Relaxed crystal structures

K2PbBe2F8 (R-3m), relaxed in PBE:
{"group": "R-3m", "cell": {"a": 5.539, "c": 20.823}, "sites": [["K", "6c", 0, 0, 0.2034], ["Pb", "3a", 0, 0, 0], ["Be", "6c", 0, 0, 0.4014], ["F", "6c", 0, 0, 0.3273], ["F", "18h", 0.155, 0.845, 0.5734]]}

KAsF6 (P63mc), relaxed in PBE:
{"group": "P6_3mc", "cell": {"a": 6.789, "c": 10.901}, "sites": [["As", "2b", "1/3", "2/3", 0.2], ["K", "2b", "1/3", "2/3", 0.5223], ["F", "6c", 0.2113, 0.7887, 0.2945], ["F", "6c", 0.4559, 0.5441, 0.1058]]}

KTaF6 (Fm-3m), relaxed in PBE:
{"group": "Fm-3m", "cell": {"a": 9.231}, "sites": [["Ta", "4a", 0, 0, 0], ["K", "4b", 0.5, 0.5, 0.5], ["F", "24e", 0.2083, 0, 0]]}
